Relaxed crystal structures

La3Pt8Ga3 (C2/m), relaxed in r2SCAN:
{"group": "C2/m", "cell": {"a": 16.187, "b": 4.351, "c": 9.097, "beta": 121.28}, "sites": [["La", "2a", 0, 0, 0], ["La", "4i", 0.2947, 0, 0.3383], ["Pt", "4i", 0.1097, 0, 0.3816], ["Pt", "4i", 0.1312, 0, 0.8339], ["Pt", "4i", 0.3558, 0, 0.7598], ["Pt", "4i", 0.4917, 0, 0.3185], ["Ga", "2c", 0, 0, 0.5], ["Ga", "4i", 0.3212, 0, 0.9969]]}

La2Pt4In3 (Cmce), relaxed in r2SCAN:
{"group": "Cmce", "cell": {"a": 6.028, "b": 17.013, "c": 7.564}, "sites": [["La", "8f", 0, 0.1032, 0.4137], ["Pt", "8e", 0.25, 0.4291, 0.25], ["Pt", "8f", 0, 0.1675, 0.0261], ["In", "4a", 0, 0, 0], ["In", "8e", 0.25, 0.265, 0.25]]}

La2Pt4In3 (C2/m), relaxed in r2SCAN:
{"group": "C2/m", "cell": {"a": 14.04, "b": 4.157, "c": 7.323, "beta": 96.35}, "sites": [["La", "4i", 0.6204, 0, 0.1828], ["Pt", "4i", 0.0655, 0, 0.8792], ["Pt", "4i", 0.1836, 0, 0.478], ["In", "4i", 0.3423, 0, 0.278], ["In", "2c", 0, 0, 0.5]]}

LaHfPt (P4/nmm), relaxed in r2SCAN:
{"group": "P4/nmm", "origin": 2, "cell": {"a": 4.701, "c": 6.904}, "sites": [["La", "2c", 0.25, 0.25, 0.38], ["Hf", "2a", 0.75, 0.25, 0], ["Pt", "2c", 0.25, 0.25, 0.8087]]}

LaHfPt (I4/mmm), relaxed in r2SCAN:
{"group": "I4/mmm", "cell": {"a": 4.595, "c": 14.295}, "sites": [["La", "4e", 0, 0, 0.3119], ["Hf", "4c", 0, 0.5, 0], ["Pt", "4e", 0, 0, 0.1074]]}

La2Pt3Si (Pmc21), relaxed in r2SCAN:
{"group": "Pmc2_1", "cell": {"a": 4.38, "b": 7.95, "c": 7.357}, "sites": [["La", "2a", 0, 0.4715, -0.0023], ["La", "2b", 0.5, 0.9299, 0.51], ["Pt", "2a", 0, 0.1141, 0.3169], ["Pt", "2b", 0.5, 0.3492, 0.2798], ["Pt", "2b", 0.5, 0.6951, 0.1986], ["Si", "2a", 0, 0.8313, 0.1702]]}

La2Pt3Si (Pmm2), relaxed in revTPSS:
{"group": "Pmm2", "cell": {"a": 3.945, "b": 4.273, "c": 7.755}, "sites": [["La", "1a", 0, 0, 0], ["La", "1b", 0, 0.5, 0.4839], ["Pt", "1c", 0.5, 0, 0.333], ["Pt", "1c", 0.5, 0, 0.6782], ["Pt", "1d", 0.5, 0.5, 0.1218], ["Si", "1d", 0.5, 0.5, 0.8151]]}

La2Pt3Si (Pmc21), relaxed in revTPSS:
{"group": "Pmc2_1", "cell": {"a": 4.402, "b": 7.817, "c": 7.192}, "sites": [["La", "2a", 0, 0.4592, -0.0023], ["La", "2b", 0.5, 0.9316, 0.4989], ["Pt", "2a", 0, 0.1204, 0.3045], ["Pt", "2b", 0.5, 0.3474, 0.285], ["Pt", "2b", 0.5, 0.6906, 0.187], ["Si", "2a", 0, 0.83, 0.1602]]}

CaLaPt (P4/mmm), relaxed in r2SCAN:
{"group": "P4/mmm", "cell": {"a": 4.133, "c": 5.846}, "sites": [["Ca", "1a", 0, 0, 0], ["La", "1d", 0.5, 0.5, 0.5], ["Pt", "1b", 0, 0, 0.5]]}

CaLaPt (Pnma), relaxed in r2SCAN:
{"group": "Pnma", "cell": {"a": 7.503, "b": 4.996, "c": 8.988}, "sites": [["Ca", "4c", 0.0089, 0.25, 0.6641], ["La", "4c", 0.1465, 0.25, 0.0867], ["Pt", "4c", 0.7575, 0.25, 0.0902]]}

La (P-3m1), no spin, relaxed in r2SCAN:
{"group": "P-3m1", "cell": {"a": 11.294, "c": 11.97}, "sites": [["La", "6g", 0.338, 0, 0], ["La", "2d", "1/3", "2/3", 0.0001], ["La", "1b", 0, 0, 0.5], ["La", "6h", 0.3311, 0, 0.5], ["La", "2d", "1/3", "2/3", 0.4995], ["La", "6i", 0.1078, 0.8922, 0.2477], ["La", "6i", 0.4432, 0.5568, 0.2485], ["La", "6i", 0.7768, 0.2232, 0.2508]]}
